Relaxed point defects in ZnN2O6 (Pa-3)

Each is one defect in a periodic cell, named by the atoms that it adds and removes. Nearby atoms may have rearranged, and its site needn't be the most stable one. Unless it was free, the lattice is the bulk crystal's, which may come from another functional.

One O vacancy (N16O47Zn8, charge +1, atomic moments summing to 0.8 μB), loosely relaxed in r2SCAN:
71
Lattice="7.4826 7.4826 0 7.4826 0 -7.4826 0 7.4826 -7.4826" pbc="T T T"
Zn 7.477 7.476 -14.933
O 13.393 13.59 -14.52
O 11.603 12.795 -13.573
N 12.534 13.643 -13.61
O 9.765 10.87 -13.412
O 12.601 14.542 -12.731
O 10.778 9.115 -12.616
N 9.855 9.963 -12.545
O 9.021 9.9 -11.603
Zn 11.214 7.546 -11.266
Zn 3.831 7.509 -11.146
Zn 7.376 11.039 -11.054
O 5.904 5.081 -10.829
O 5.291 8.926 -10.835
O 12.779 8.87 -10.791
N 5.033 5.03 -9.93
O 4.079 5.862 -9.92
N 6.086 8.768 -9.877
N 13.64 8.832 -9.875
O 14.548 9.701 -9.831
O 8.864 4.191 -9.691
O 9.876 7.906 -9.68
O 7.058 9.551 -9.73
O 8.817 11.613 -9.653
O 5.922 7.832 -9.058
O 5.102 4.163 -9.027
O 13.59 7.932 -8.998
O 7.897 5.978 -8.909
N 8.814 5.118 -8.849
N 9.931 8.774 -8.777
O 10.843 9.636 -8.78
N 8.78 12.519 -8.772
O 7.89 13.401 -8.821
O 9.686 5.192 -7.943
O 9.059 8.785 -7.865
O 9.644 12.539 -7.864
Zn 7.379 7.569 -7.639
Zn 3.755 3.736 -7.456
Zn 11.198 3.782 -7.501
O 5.268 9.884 -7.102
O 5.349 2.428 -6.987
O 6.07 6.052 -6.962
O 7.052 9.028 -6.2
N 6.149 9.911 -6.205
O 7.112 1.558 -6.064
N 6.264 2.476 -6.135
O 4.186 5.32 -6.137
N 5.113 6.163 -6.143
O 8.758 7.013 -5.943
O 1.383 7.065 -5.939
O 9.929 10.774 -5.855
O 6.324 3.459 -5.333
O 5.109 7.115 -5.324
O 6.131 10.799 -5.323
O 10.704 8.862 -5.15
O 0.441 5.287 -5.104
N 1.344 6.161 -5.066
N 8.783 6.189 -5.063
N 9.874 9.816 -5.051
O 2.217 6.135 -4.162
O 8.995 9.787 -4.158
O 9.55 6.027 -4.146
Zn 0.012 3.738 -3.745
O 6.042 5.103 -3.365
N 5.139 5.082 -2.47
O 4.254 5.961 -2.45
O 2.409 0.397 -2.197
O 5.149 4.168 -1.608
O 3.311 2.214 -1.396
N 2.421 1.328 -1.341
O 1.55 1.367 -0.444

One Zn vacancy (N16O48Zn7, charge -2), loosely relaxed in r2SCAN:
71
Lattice="7.4826 7.4826 0 7.4826 0 -7.4826 0 7.4826 -7.4826" pbc="T T T"
O 13.35 13.472 -14.469
N 12.484 13.544 -13.616
O 9.771 10.759 -13.465
O 11.542 12.667 -13.547
O 12.484 14.489 -12.762
O 10.764 8.992 -12.678
N 9.843 9.842 -12.61
O 8.995 9.777 -11.685
O 12.675 8.905 -10.907
O 5.918 5.107 -10.831
O 5.35 8.811 -10.843
N 13.551 8.832 -9.965
O 14.489 9.693 -9.966
N 5.057 5.056 -9.918
O 4.146 5.917 -9.858
N 6.174 8.786 -9.902
O 7.064 9.666 -9.815
O 8.91 11.544 -9.775
O 9.815 7.905 -9.666
O 8.816 4.127 -9.621
O 5.12 4.147 -9.053
O 13.488 7.977 -9.1
O 6.11 7.875 -9.032
O 7.973 13.346 -8.957
O 7.878 5.938 -8.862
N 8.836 12.488 -8.901
N 8.79 5.068 -8.798
N 9.898 8.798 -8.789
O 10.838 9.624 -8.817
O 9.707 12.488 -7.97
O 9.67 5.155 -7.907
O 9.028 8.864 -7.879
Zn 3.749 3.744 -7.485
Zn 7.484 7.483 -7.488
O 5.938 6.105 -7.091
O 5.299 9.808 -7.065
O 5.273 2.481 -7
N 5.07 6.17 -6.178
N 6.177 9.896 -6.173
N 6.143 2.482 -6.069
O 4.134 5.341 -6.148
O 7.087 9.025 -6.109
O 7.007 1.626 -6.02
O 1.484 6.986 -5.873
O 8.859 7.089 -5.941
O 9.853 10.821 -5.922
O 5.154 7.064 -5.301
O 6.15 10.836 -5.349
O 6.057 3.424 -5.193
O 7.903 5.301 -5.159
N 8.797 6.177 -5.073
O 10.826 9.051 -5.119
N 9.914 9.912 -5.058
O 0.485 5.268 -5.001
N 1.421 6.133 -5.006
O 2.29 6.06 -4.058
O 9.625 6.149 -4.136
O 9.054 9.856 -4.145
Zn 11.228 7.483 -3.751
Zn 7.487 3.744 -3.747
Zn 3.741 7.483 -3.744
Zn 7.485 11.22 -3.746
O 5.977 5.191 -3.283
N 5.126 5.123 -2.362
O 4.206 5.975 -2.294
O 2.49 0.475 -2.224
O 5.195 4.2 -1.512
N 2.487 1.413 -1.362
O 3.428 2.291 -1.431
O 1.624 1.479 -0.505
Zn 3.741 3.737 -0.007

One Zn vacancy (N16O48Zn7, charge -1, atomic moments summing to 0.9 μB), loosely relaxed in r2SCAN:
71
Lattice="7.4826 7.4826 0 7.4826 0 -7.4826 0 7.4826 -7.4826" pbc="T T T"
O 13.373 13.478 -14.469
O 11.556 12.688 -13.553
N 12.499 13.552 -13.621
O 9.785 10.754 -13.471
O 12.501 14.495 -12.768
O 10.763 8.986 -12.667
N 9.846 9.843 -12.608
O 8.992 9.79 -11.689
O 12.694 8.901 -10.895
O 5.924 5.104 -10.829
O 5.337 8.811 -10.842
N 13.558 8.831 -9.954
O 14.499 9.687 -9.95
N 5.061 5.057 -9.917
O 4.15 5.919 -9.866
N 6.167 8.788 -9.903
O 7.054 9.672 -9.826
O 8.908 11.553 -9.761
O 9.828 7.914 -9.673
O 8.815 4.123 -9.633
O 13.487 7.979 -9.083
O 5.117 4.151 -9.05
O 6.109 7.882 -9.031
O 7.982 13.362 -8.961
O 7.889 5.936 -8.863
N 8.837 12.495 -8.897
N 8.793 5.063 -8.805
N 9.902 8.805 -8.792
O 10.84 9.636 -8.817
O 9.699 12.502 -7.962
O 9.678 5.139 -7.917
O 9.028 8.865 -7.888
Zn 3.748 3.745 -7.487
Zn 7.485 7.483 -7.489
O 5.938 6.103 -7.082
O 5.29 9.821 -7.055
O 5.275 2.469 -7.008
N 5.067 6.163 -6.175
N 6.173 9.901 -6.167
N 6.138 2.474 -6.074
O 4.131 5.33 -6.15
O 7.077 9.026 -6.11
O 6.997 1.61 -6.013
O 1.484 6.986 -5.887
O 8.861 7.082 -5.944
O 9.856 10.816 -5.924
O 5.142 7.054 -5.294
O 6.151 10.841 -5.338
O 6.061 3.413 -5.207
O 7.913 5.294 -5.149
N 8.804 6.175 -5.072
O 10.822 9.047 -5.111
N 9.911 9.909 -5.058
O 0.474 5.276 -5.02
N 1.411 6.134 -5.016
O 2.273 6.067 -4.071
O 9.638 6.149 -4.137
O 9.048 9.859 -4.147
Zn 11.228 7.482 -3.752
Zn 7.488 3.744 -3.746
Zn 3.743 7.484 -3.743
Zn 7.485 11.22 -3.747
O 5.981 5.179 -3.279
N 5.123 5.121 -2.363
O 4.207 5.979 -2.305
O 2.474 0.468 -2.216
O 5.183 4.205 -1.505
N 2.474 1.405 -1.357
O 3.414 2.271 -1.426
O 1.603 1.474 -0.505
Zn 3.742 3.738 -0.007

One N vacancy (N15O48Zn8, charge -5), relaxed in r2SCAN:
71
Lattice="7.4826 7.4826 0 7.4826 0 -7.4826 0 7.4826 -7.4826" pbc="T T T"
O 13.362 13.458 -14.569
Zn 10.718 10.116 -14.003
N 12.631 13.517 -13.532
O 8.491 7.025 -13.398
O 11.907 12.588 -13.213
O 12.699 14.597 -12.832
N 8.538 6.164 -12.48
Zn 8.44 10.744 -12.338
Zn 10.092 8.446 -11.728
O 9.28 6.359 -11.503
Zn 3.973 7.557 -11.232
O 8.607 9.369 -11.156
Zn 7.542 3.706 -10.992
O 5.985 5.138 -10.759
O 5.358 8.945 -10.784
O 12.584 9.199 -10.548
N 5.118 5.107 -9.855
O 9.229 11.925 -9.868
O 4.217 5.978 -9.822
N 13.51 8.885 -9.818
O 14.59 9.586 -9.753
N 6.116 8.957 -9.734
O 8.925 4.159 -9.601
O 6.785 9.917 -9.46
O 10.049 7.957 -9.373
O 13.447 7.854 -9.078
O 5.148 4.202 -8.989
O 6.104 7.88 -9.026
O 7.866 13.363 -8.982
N 8.95 5.217 -8.854
O 7.882 5.936 -8.864
N 8.906 12.634 -8.929
N 2.476 8.555 -8.791
N 9.849 8.95 -8.673
O 10.644 9.937 -8.733
O 3.439 9.322 -8.617
O 9.917 5.488 -8.193
O 1.557 8.509 -7.934
O 8.861 9.025 -7.879
O 9.603 12.69 -7.846
Zn 7.469 7.462 -7.509
Zn 3.726 3.96 -7.422
O 5.129 2.393 -7.133
O 5.943 6.1 -7.091
O 5.589 10.044 -7.004
O 7.028 1.563 -6.454
N 6.168 2.482 -6.418
O 9.344 3.812 -6.358
O 9.029 7.108 -6.116
O 4.175 5.351 -6.04
N 5.224 6.112 -6.023
O 7.101 8.862 -5.95
N 6.298 9.844 -6.017
O 9.836 10.869 -5.856
O 6.352 3.46 -5.673
O 3.783 8.603 -5.626
O 0.353 5.117 -5.089
N 8.953 6.318 -5.125
O 5.486 6.786 -5.063
O 10.888 9.12 -5.111
N 9.948 9.946 -5.014
O 6.238 10.633 -5.027
O 7.961 5.615 -4.928
O 9.935 6.264 -4.327
O 9.115 9.836 -4.083
O 5.87 4.731 -3.389
O 4.075 5.822 -2.796
N 4.898 4.888 -2.602
O 2.406 0.339 -2.338
O 4.747 4.111 -1.623
Zn 7.321 7.324 -0.155

One N vacancy (N15O48Zn8, charge -4, atomic moments summing to 0.9 μB), loosely relaxed in r2SCAN:
71
Lattice="7.4826 7.4826 0 7.4826 0 -7.4826 0 7.4826 -7.4826" pbc="T T T"
O 13.349 13.466 -14.574
Zn 10.929 10.128 -14.131
N 12.624 13.526 -13.535
O 8.472 7.025 -13.385
O 11.889 12.601 -13.222
O 12.706 14.597 -12.824
N 8.51 6.166 -12.472
Zn 8.372 10.842 -12.326
Zn 10.03 8.393 -11.582
O 9.227 6.37 -11.47
Zn 3.992 7.572 -11.231
O 8.572 9.435 -11.204
Zn 7.56 3.726 -10.974
O 5.373 8.977 -10.778
O 5.99 5.132 -10.748
O 12.604 9.204 -10.569
O 9.224 11.907 -9.85
N 5.118 5.113 -9.848
O 4.221 5.989 -9.83
N 13.524 8.898 -9.827
N 6.138 8.962 -9.738
O 14.594 9.61 -9.74
O 8.972 4.156 -9.576
O 10.009 7.966 -9.451
O 6.813 9.914 -9.441
O 6.139 7.868 -9.056
O 13.462 7.861 -9.097
O 5.14 4.218 -8.971
O 7.867 13.356 -8.976
N 8.91 12.633 -8.921
N 8.962 5.193 -8.81
O 7.881 5.89 -8.818
N 2.492 8.519 -8.797
O 10.648 9.921 -8.761
N 9.853 8.947 -8.7
O 3.489 9.249 -8.61
O 9.917 5.477 -8.127
O 1.584 8.48 -7.934
O 8.91 8.982 -7.861
O 9.619 12.71 -7.846
Zn 7.469 7.462 -7.533
Zn 3.719 3.977 -7.411
O 5.109 2.391 -7.129
O 5.911 6.143 -7.08
O 5.527 9.993 -6.998
O 7.034 1.586 -6.494
N 6.171 2.495 -6.454
O 9.465 3.649 -6.338
O 8.987 7.122 -6.071
O 4.166 5.385 -6.003
N 5.196 6.159 -6.015
O 7.129 8.912 -5.99
N 6.286 9.849 -6.019
O 9.844 10.871 -5.861
O 6.373 3.496 -5.737
O 3.65 8.647 -5.543
O 0.352 5.105 -5.089
N 8.953 6.279 -5.13
O 5.46 6.862 -5.066
O 10.875 9.112 -5.107
O 7.983 5.51 -4.994
N 9.944 9.949 -5.016
O 6.215 10.643 -5.047
O 9.918 6.226 -4.326
O 9.105 9.851 -4.088
O 5.854 4.724 -3.391
O 4.061 5.806 -2.801
N 4.886 4.878 -2.604
O 2.397 0.349 -2.368
O 4.742 4.104 -1.625
Zn 7.319 7.322 -0.157

One interstitial O atom (N16O49Zn8, charge -2), loosely relaxed in r2SCAN:
73
Lattice="7.4826 7.4826 0 7.4826 0 -7.4826 0 7.4826 -7.4826" pbc="T T T"
O 13.444 13.56 -14.523
O 11.617 12.776 -13.634
N 12.554 13.623 -13.643
O 9.927 10.831 -13.336
O 12.601 14.514 -12.765
O 10.787 8.978 -12.582
N 9.926 9.898 -12.5
O 9.079 9.879 -11.578
Zn 7.468 3.743 -11.179
Zn 11.194 7.456 -11.175
O 5.968 5.157 -10.875
O 5.285 8.853 -10.775
O 12.711 8.865 -10.772
N 5.084 5.09 -9.968
O 4.201 5.983 -9.887
N 6.167 8.809 -9.889
N 13.642 8.761 -9.924
O 14.585 9.59 -9.93
O 7.062 9.687 -9.848
O 9.799 7.878 -9.661
O 8.743 11.714 -9.734
O 8.822 4.116 -9.635
O 5.102 4.146 -9.16
O 13.631 7.832 -9.09
O 6.147 7.888 -9.025
O 10.702 9.721 -8.922
N 8.764 5.023 -8.772
O 7.86 5.892 -8.833
N 9.84 8.833 -8.83
N 8.818 12.572 -8.817
O 7.958 13.498 -8.756
O 9.744 12.516 -7.972
O 9.63 5.088 -7.867
O 8.978 8.868 -7.906
O 1.745 8.796 -7.842
Zn 11.18 3.733 -7.49
Zn 7.501 7.443 -7.471
Zn 7.416 0.169 -7.388
Zn 4.003 3.626 -7.334
O 5.302 2.255 -7.168
O 7.254 3.384 -7.202
O 5.879 6.171 -7.072
O 5.259 9.818 -7.041
N 6.489 2.669 -6.474
O 4.108 5.345 -6.133
N 5.037 6.186 -6.144
O 7.037 9.011 -6.086
N 6.127 9.875 -6.134
O 7.116 1.474 -6.025
O 8.905 7.121 -5.964
O 1.479 6.955 -5.936
O 9.877 10.815 -5.949
O 6.019 3.35 -5.299
O 6.08 10.791 -5.275
O 5.116 7.05 -5.229
O 0.456 5.225 -5.102
O 7.864 5.433 -5.084
N 1.378 6.084 -5.056
N 8.822 6.224 -5.072
O 10.795 9.03 -5.125
N 9.906 9.911 -5.078
O 9.719 6.147 -4.192
O 9.034 9.883 -4.169
O 2.209 6.043 -4.101
Zn 7.361 3.612 -3.968
Zn 3.772 0.026 -3.783
O 5.936 5.161 -3.249
N 5.076 5.094 -2.353
O 4.14 5.943 -2.291
O 2.417 0.464 -2.247
O 5.128 4.178 -1.487
O 3.381 2.248 -1.438
N 2.506 1.334 -1.342

One interstitial O atom (N16O49Zn8, charge -1, atomic moments summing to 0.9 μB), loosely relaxed in r2SCAN:
73
Lattice="7.4826 7.4826 0 7.4826 0 -7.4826 0 7.4826 -7.4826" pbc="T T T"
O 13.466 13.584 -14.541
O 11.656 12.805 -13.627
N 12.586 13.653 -13.648
O 9.948 10.846 -13.344
O 12.639 14.551 -12.774
O 10.803 8.993 -12.59
N 9.931 9.899 -12.521
O 9.05 9.855 -11.63
Zn 7.479 3.74 -11.2
Zn 11.208 7.461 -11.195
O 5.963 5.139 -10.856
O 5.28 8.85 -10.775
O 12.734 8.859 -10.778
N 5.085 5.084 -9.95
O 4.193 5.967 -9.888
N 6.166 8.809 -9.889
N 13.642 8.781 -9.909
O 14.584 9.609 -9.908
O 7.064 9.685 -9.848
O 9.808 7.881 -9.679
O 8.802 11.674 -9.733
O 8.841 4.124 -9.644
O 5.112 4.155 -9.115
O 6.148 7.889 -9.027
O 13.606 7.871 -9.047
O 10.746 9.69 -8.91
N 8.792 5.03 -8.777
O 7.88 5.893 -8.823
N 9.858 8.816 -8.833
N 8.824 12.555 -8.838
O 7.95 13.464 -8.824
O 9.723 12.542 -7.957
O 9.66 5.084 -7.872
O 8.998 8.863 -7.914
Zn 7.474 0.088 -7.452
Zn 7.493 7.457 -7.472
Zn 3.748 11.219 -7.477
Zn 3.836 3.676 -7.434
O 5.24 2.347 -7.099
O 7.284 3.3 -7.084
O 5.897 6.14 -7.067
O 5.286 9.825 -7.056
N 6.326 2.652 -6.366
O 7.088 1.508 -6.097
O 4.123 5.319 -6.118
N 5.044 6.169 -6.146
O 7.054 9.013 -6.088
N 6.148 9.881 -6.142
O 8.892 7.099 -5.959
O 1.421 7.011 -5.933
O 9.84 10.799 -5.949
O 5.117 7.053 -5.251
O 6.098 10.796 -5.282
O 6.032 3.323 -5.233
O 0.439 5.251 -5.116
O 7.879 5.387 -5.091
N 1.35 6.116 -5.064
N 8.825 6.201 -5.073
O 10.785 9.019 -5.13
N 9.896 9.899 -5.075
O 9.715 6.132 -4.188
O 2.198 6.069 -4.132
O 9.041 9.878 -4.149
Zn 7.413 3.684 -3.879
Zn 3.772 0.017 -3.782
O 5.935 5.156 -3.273
N 5.072 5.09 -2.373
O 4.144 5.943 -2.317
O 2.409 0.446 -2.229
O 5.129 4.175 -1.509
O 3.368 2.22 -1.406
N 2.48 1.327 -1.337
O 1.67 1.329 -0.382

One interstitial Zn atom (N16O48Zn9, charge +2), loosely relaxed in r2SCAN:
73
Lattice="7.4826 7.4826 0 7.4826 0 -7.4826 0 7.4826 -7.4826" pbc="T T T"
O 13.39 13.518 -14.548
O 9.865 10.766 -13.583
N 12.551 13.607 -13.619
O 11.657 12.728 -13.506
O 12.6 14.563 -12.807
O 10.809 9.014 -12.685
N 9.951 9.933 -12.643
O 9.173 10.013 -11.661
Zn 7.53 3.771 -11.133
Zn 11.212 7.566 -11.072
O 5.891 5.088 -10.86
O 5.392 8.82 -10.755
O 12.767 8.883 -10.836
N 6.332 8.83 -9.967
O 7.273 9.624 -9.998
N 5.057 5.116 -9.921
O 4.174 6.035 -9.893
N 13.601 8.838 -9.885
O 14.499 9.709 -9.813
O 8.923 4.063 -9.589
O 8.896 11.68 -9.628
O 9.89 7.946 -9.549
O 5.103 4.26 -9.017
O 6.33 7.937 -8.978
O 13.517 7.93 -9.024
O 10.903 9.772 -8.906
N 8.847 5.002 -8.773
O 7.857 5.801 -8.813
N 9.989 8.944 -8.782
O 7.943 13.441 -8.778
N 8.852 12.579 -8.75
O 3.427 9.269 -8.641
O 9.737 5.182 -7.912
O 9.122 9.081 -7.87
O 9.737 12.622 -7.848
Zn 7.97 7.474 -7.733
Zn 4.76 8.157 -7.749
Zn 11.288 3.872 -7.515
Zn 3.74 3.741 -7.428
Zn 14.836 7.458 -7.419
O 4.869 6.318 -7.263
O 5.32 2.408 -7.027
O 5.303 9.878 -7.001
O 7.067 1.518 -6.072
N 6.193 2.423 -6.119
O 6.99 8.854 -6.089
N 6.257 9.853 -6.108
N 4.658 6.084 -6.006
O 8.969 7.099 -6.025
O 1.381 7.067 -5.932
O 9.802 10.756 -5.902
O 4.213 4.976 -5.703
O 6.342 10.818 -5.351
O 6.193 3.332 -5.256
O 7.817 5.397 -5.286
N 8.789 6.181 -5.179
O 4.924 6.987 -5.193
O 0.423 5.338 -5.019
N 1.323 6.212 -5.011
O 10.841 9.056 -5.03
N 9.884 9.882 -5.009
O 9.598 6.057 -4.227
O 2.176 6.219 -4.082
O 9.013 9.822 -4.108
Zn 11.15 7.376 -3.893
Zn 7.617 3.876 -3.805
O 6.003 5.113 -3.255
N 5.085 5.012 -2.414
O 2.196 0.394 -2.319
O 4.183 5.875 -2.338
O 5.071 4.017 -1.616
N 2.287 1.148 -1.347
O 1.385 1.342 -0.529

One interstitial Zn atom (N16O48Zn9, charge +1, atomic moments summing to 0.8 μB), loosely relaxed in r2SCAN:
73
Lattice="7.4826 7.4826 0 7.4826 0 -7.4826 0 7.4826 -7.4826" pbc="T T T"
O 13.398 13.623 -14.517
O 11.671 12.698 -13.582
N 12.524 13.626 -13.616
O 9.886 10.778 -13.504
O 12.5 14.539 -12.752
O 10.819 8.981 -12.676
N 9.955 9.897 -12.618
O 9.152 9.921 -11.649
Zn 7.516 3.766 -11.163
Zn 11.185 7.53 -11.082
O 5.918 5.07 -10.84
O 5.359 8.881 -10.775
O 12.729 8.876 -10.845
N 6.292 8.858 -9.972
O 7.248 9.641 -9.994
N 5.083 5.086 -9.902
O 4.209 5.995 -9.853
N 13.593 8.826 -9.921
O 14.489 9.699 -9.869
O 8.936 11.667 -9.663
O 8.846 4.157 -9.585
O 9.856 7.898 -9.559
O 13.537 7.911 -9.067
O 5.134 4.208 -9.007
O 6.267 7.967 -9.006
O 10.879 9.706 -8.888
N 9.956 8.881 -8.778
N 8.867 12.552 -8.769
O 7.92 13.367 -8.769
N 8.785 5.054 -8.723
O 7.783 5.838 -8.695
O 3.408 9.489 -8.601
O 9.705 5.197 -7.884
Zn 4.529 8.133 -7.935
O 9.089 9.021 -7.869
O 9.761 12.606 -7.877
Zn 7.802 7.513 -7.596
Zn 3.763 3.721 -7.456
Zn 14.948 7.504 -7.498
O 5.103 6.416 -7.25
O 5.324 2.368 -7.025
O 5.364 9.814 -7.047
N 6.187 2.384 -6.107
O 7.043 8.828 -6.068
N 6.256 9.802 -6.127
O 7.028 1.46 -6.017
N 4.756 6.12 -6.035
O 8.976 7.096 -5.975
O 1.423 7.031 -5.934
O 9.809 10.793 -5.936
O 4.245 5.018 -5.814
O 6.196 3.327 -5.274
O 7.863 5.356 -5.279
O 6.286 10.748 -5.334
N 8.824 6.156 -5.151
O 4.982 6.972 -5.161
O 10.834 9.087 -5.062
O 0.422 5.32 -5.039
N 1.345 6.171 -5.027
N 9.893 9.926 -5.034
O 9.638 6.026 -4.209
O 2.204 6.144 -4.098
O 9.039 9.883 -4.115
Zn 7.628 3.84 -3.824
Zn 11.06 7.487 -3.766
O 6.035 5.128 -3.286
N 5.143 5.036 -2.411
O 4.216 5.878 -2.341
O 2.368 0.339 -2.172
O 5.174 4.082 -1.579
N 2.179 1.424 -1.471
O 1.353 1.397 -0.486
Zn 3.739 3.789 -0.106

O in place of one Zn atom (N16O49Zn7, charge -2), loosely relaxed in r2SCAN:
72
Lattice="7.4826 7.4826 0 7.4826 0 -7.4826 0 7.4826 -7.4826" pbc="T T T"
O 13.439 13.268 -14.308
O 11.459 12.703 -13.563
N 12.504 13.463 -13.557
O 9.752 10.785 -13.463
O 10.653 8.911 -12.825
N 9.8 9.822 -12.663
O 12.519 14.419 -12.714
O 8.999 9.761 -11.697
Zn 11.075 7.476 -11.323
Zn 3.786 7.434 -11.193
Zn 7.511 11.239 -11.18
O 12.413 9.038 -10.998
O 5.946 5.073 -10.804
O 5.374 8.789 -10.825
N 13.355 8.937 -10.156
O 14.406 9.601 -10.14
N 5.097 5.006 -9.882
N 6.172 8.791 -9.864
O 4.167 5.847 -9.828
O 7.045 9.686 -9.763
O 8.982 11.469 -9.781
O 9.778 7.932 -9.659
O 8.745 4.105 -9.586
O 2.597 7.94 -9.618
O 13.186 8.02 -9.14
O 5.185 4.107 -9.007
O 6.094 7.889 -8.985
O 8.063 13.291 -8.986
O 7.846 5.953 -8.86
N 8.904 12.416 -8.908
N 8.749 5.076 -8.793
N 9.896 8.795 -8.755
O 10.867 9.58 -8.748
O 14.181 7.959 -8.278
O 9.746 12.404 -7.955
O 9.651 5.18 -7.93
O 9.024 8.869 -7.845
Zn 11.211 3.771 -7.498
Zn 7.49 7.504 -7.463
Zn 3.793 3.703 -7.437
O 5.278 9.826 -7.062
O 5.956 6.108 -7.035
O 5.311 2.467 -6.909
N 6.145 9.903 -6.158
O 4.134 5.352 -6.119
N 5.074 6.176 -6.139
O 7.064 9.039 -6.093
O 1.485 6.877 -6.023
N 6.135 2.47 -5.938
O 8.861 7.1 -5.91
O 9.916 10.804 -5.854
O 6.942 1.572 -5.785
O 5.139 7.075 -5.263
O 6.1 10.822 -5.315
O 6.07 3.466 -5.119
O 0.472 5.187 -5.119
O 7.932 5.292 -5.139
N 1.365 6.09 -5.106
O 10.849 9.004 -5.073
N 8.803 6.188 -5.042
N 9.956 9.881 -5.005
O 2.138 6.112 -4.072
O 9.613 6.177 -4.089
O 9.088 9.83 -4.096
Zn 0.054 3.754 -3.769
O 6.015 5.257 -3.268
N 5.12 5.16 -2.396
O 4.141 5.95 -2.407
O 3.458 2.367 -1.495
O 5.204 4.28 -1.507
N 2.562 1.449 -1.34
O 1.716 1.529 -0.471

O in place of one Zn atom (N16O49Zn7, charge -4), loosely relaxed in r2SCAN:
72
Lattice="7.4826 7.4826 0 7.4826 0 -7.4826 0 7.4826 -7.4826" pbc="T T T"
O 13.402 13.525 -14.239
O 11.514 12.704 -13.488
N 12.45 13.588 -13.492
O 9.895 10.661 -13.367
O 12.343 14.555 -12.661
O 10.734 8.84 -12.516
N 9.866 9.735 -12.518
O 8.937 9.699 -11.658
O 9.327 6.379 -11.508
Zn 3.688 7.551 -11.084
Zn 7.483 11.161 -11.105
O 12.489 10.267 -11
O 6.037 5.387 -10.703
O 5.409 8.778 -10.677
O 14.415 9.983 -10.142
N 13.136 9.829 -10.035
N 5.208 5.293 -9.765
O 4.181 6.025 -9.753
N 6.222 8.735 -9.725
O 7.161 9.562 -9.665
O 9.013 11.409 -9.722
O 8.83 4.261 -9.631
O 9.773 7.898 -9.517
N 8.984 12.374 -8.873
O 8.143 13.253 -8.928
O 5.395 4.483 -8.828
O 7.931 6.03 -8.761
O 6.103 7.864 -8.823
N 8.811 5.121 -8.744
O 10.854 9.604 -8.737
N 9.937 8.767 -8.64
O 9.883 12.377 -7.969
O 9.654 5.123 -7.804
O 9.153 8.808 -7.636
Zn 3.981 3.674 -7.427
Zn 7.586 7.46 -7.316
O 5.376 2.249 -7.07
O 5.175 9.688 -6.988
O 6.156 6.028 -6.861
N 6.175 9.917 -6.267
N 6.249 2.245 -6.125
O 4.254 5.282 -6.104
N 5.161 6.156 -6.091
O 1.631 6.892 -6.15
O 7.057 9.024 -6.078
O 6.985 1.282 -5.982
O 2.526 3.4 -5.88
O 8.889 7.116 -5.694
O 6.315 11.021 -5.715
O 6.294 3.269 -5.372
O 0.481 5.271 -5.285
O 5.07 7.127 -5.329
N 1.34 6.211 -5.186
O 8.063 5.194 -5.084
N 2.543 2.543 -4.967
O 3.464 1.69 -4.932
N 8.87 6.124 -4.908
O 1.637 2.524 -4.107
O 9.686 6.09 -3.96
Zn 7.471 11.369 -3.917
Zn 3.67 7.116 -3.605
O 5.975 4.88 -3.395
O 3.86 5.149 -2.854
O 5.328 7.452 -2.745
N 5.102 5.018 -2.408
O 2.323 0.528 -2.168
O 5.411 6.534 -1.704
O 3.348 2.281 -1.387
O 5.273 4.17 -1.395
N 2.33 1.512 -1.348
O 1.398 1.682 -0.581
Zn 3.845 3.846 -0.074

O in place of one Zn atom (N16O49Zn7, charge -1, atomic moments summing to 0.8 μB), loosely relaxed in r2SCAN:
72
Lattice="7.4826 7.4826 0 7.4826 0 -7.4826 0 7.4826 -7.4826" pbc="T T T"
Zn 11.185 11.183 -14.923
O 13.264 13.207 -14.391
N 12.392 13.399 -13.558
O 9.687 10.735 -13.427
O 11.416 12.576 -13.427
O 12.425 14.417 -12.798
O 10.742 9.018 -12.618
N 9.772 9.833 -12.568
O 8.914 9.727 -11.664
Zn 11.24 14.934 -11.221
O 5.383 8.755 -10.862
O 12.638 8.886 -10.9
O 6.017 5.139 -10.83
N 13.517 8.857 -10.067
O 14.491 9.552 -9.953
N 5.137 5.032 -9.937
O 4.198 5.859 -9.883
N 6.157 8.794 -9.881
O 6.989 9.725 -9.761
O 8.963 11.478 -9.807
O 9.774 7.917 -9.702
O 8.765 4.107 -9.602
O 5.204 4.1 -9.094
O 6.099 7.89 -9.001
O 8.002 13.267 -9.009
N 8.878 12.419 -8.941
N 8.769 5.065 -8.781
O 7.879 5.948 -8.846
N 9.904 8.787 -8.809
O 10.885 9.57 -8.822
O 13.462 7.662 -8.662
O 14.469 7.888 -8.013
O 9.736 12.447 -8.005
O 9.661 5.13 -7.906
O 9.043 8.879 -7.893
Zn 7.484 7.531 -7.482
Zn 11.257 11.213 -7.516
O 5.294 2.495 -6.969
O 5.942 6.128 -7.042
O 5.343 9.884 -7.022
O 4.104 5.362 -6.167
N 5.037 6.196 -6.176
O 7.101 9.034 -6.066
N 6.186 9.901 -6.096
N 6.093 2.513 -5.973
O 1.508 7.001 -6.035
O 8.864 7.081 -5.946
O 9.876 10.827 -5.906
O 6.923 1.629 -5.829
O 0.412 5.269 -5.308
O 5.066 7.108 -5.305
N 1.33 6.14 -5.198
O 6.118 10.761 -5.184
O 5.988 3.479 -5.142
O 7.914 5.291 -5.148
N 8.783 6.192 -5.054
O 10.807 9.048 -5.079
N 9.92 9.927 -5.037
O 2.066 6.045 -4.137
O 9.567 6.211 -4.079
O 9.05 9.906 -4.116
Zn 3.525 7.385 -3.899
Zn 0.168 3.932 -3.849
Zn 7.447 3.772 -3.705
O 5.964 5.28 -3.309
N 5.075 5.196 -2.426
O 4.137 6.051 -2.404
O 2.572 0.485 -2.163
O 5.117 4.297 -1.566
O 3.54 2.324 -1.465
N 2.612 1.445 -1.333
O 1.789 1.536 -0.438
